Relaxed crystal structures

GeSiSe3 (P21/c), relaxed in r2SCAN+D4:
{"group": "P2_1/c", "cell": {"a": 9.971, "b": 7.465, "c": 7.052, "beta": 100}, "sites": [["Ge", "4e", 0.1098, 0.3674, 0.1882], ["Si", "4e", 0.2704, 0.829, 0.4665], ["Se", "4e", 0.4018, 0.8142, 0.7739], ["Se", "4e", 0.2599, 0.1367, 0.4194], ["Se", "4e", 0.0759, 0.6922, 0.5101]]}

AlAsSe3 (C2/m), relaxed in r2SCAN+D4:
{"group": "C2/m", "cell": {"a": 11.11, "b": 8.988, "c": 5.747, "beta": 91.95}, "sites": [["Al", "4g", 0, 0.1807, 0], ["As", "4i", 0.3011, 0, 0.9667], ["Se", "4i", 0.1039, 0, 0.7538], ["Se", "8j", 0.1282, 0.3007, 0.2707]]}

AsPSe3 (P21/c), relaxed in r2SCAN+rVV10:
{"group": "P2_1/n", "cell": {"a": 11.784, "b": 9.992, "c": 4.383, "beta": 89.81}, "sites": [["As", "4e", 0.2591, 0.192, 0.9065], ["P", "4e", 0.4814, 0.3169, 0.3827], ["Se", "4e", 0.4021, 0.1209, 0.5446], ["Se", "4e", 0.345, 0.4005, 0.0647], ["Se", "4e", 0.1151, 0.294, 0.5853]]}

AsPSe3 (P21/c), relaxed in r2SCAN+D4:
{"group": "P2_1/n", "cell": {"a": 11.753, "b": 10.074, "c": 4.436, "beta": 89.81}, "sites": [["As", "4e", 0.2594, 0.191, 0.91], ["P", "4e", 0.4802, 0.3163, 0.3875], ["Se", "4e", 0.4024, 0.1217, 0.5513], ["Se", "4e", 0.3439, 0.3976, 0.0717], ["Se", "4e", 0.1149, 0.2918, 0.5943]]}

BAsSe3 (P21/c), relaxed in r2SCAN+rVV10:
{"group": "P2_1/c", "cell": {"a": 5.998, "b": 4.294, "c": 20.388, "beta": 92.56}, "sites": [["As", "4e", 0.0109, 0.4933, 0.8224], ["B", "4e", 0.8979, 0.0809, 0.9517], ["Se", "4e", 0.756, 0.6146, 0.733], ["Se", "4e", 0.7232, 0.1806, 0.8736], ["Se", "4e", 0.2165, 0.1565, 0.9739]]}

AsPSe3 (P21/c), relaxed in r2SCAN+D4:
{"group": "P2_1/c", "cell": {"a": 10.238, "b": 4.529, "c": 11.742, "beta": 90.33}, "sites": [["As", "4e", 0.8919, 0.2652, 0.0376], ["P", "4e", 0.6307, 0.2872, 0.2255], ["Se", "4e", 0.4443, 0.4672, 0.1416], ["Se", "4e", 0.6942, 0.9935, 0.0776], ["Se", "4e", 0.0691, 0.006, 0.1364]]}

AsPSe3 (P21/c), relaxed in r2SCAN+D4:
{"group": "P2_1/c", "cell": {"a": 10.365, "b": 4.373, "c": 11.964, "beta": 88.56}, "sites": [["P", "4e", 0.8974, 0.2605, 0.0354], ["As", "4e", 0.6404, 0.3539, 0.2254], ["Se", "4e", 0.444, 0.4969, 0.1371], ["Se", "4e", 0.7081, 1.0118, 0.0732], ["Se", "4e", 0.061, 0.0002, 0.1285]]}

Li2P2Se6 (C2/m), relaxed in r2SCAN+rVV10:
{"group": "C2/m", "cell": {"a": 6.593, "b": 11.692, "c": 6.439, "beta": 96.84}, "sites": [["Li", "4g", 0, 0.2503, 0], ["P", "4i", 0.847, 0, 0.1635], ["Se", "4i", 0.2016, 0, 0.1925], ["Se", "8j", 0.7483, 0.1578, 0.2894]]}

AsPSe3 (Pnn2), relaxed in r2SCAN+D4:
{"group": "Pnn2", "cell": {"a": 11.788, "b": 10.152, "c": 4.413}, "sites": [["As", "4c", 0.2533, 0.197, 0.91], ["P", "4c", 0.477, 0.3132, 0.3861], ["Se", "4c", 0.3939, 0.1232, 0.5491], ["Se", "4c", 0.3453, 0.3996, 0.0597], ["Se", "4c", 0.1088, 0.2975, 0.5934]]}
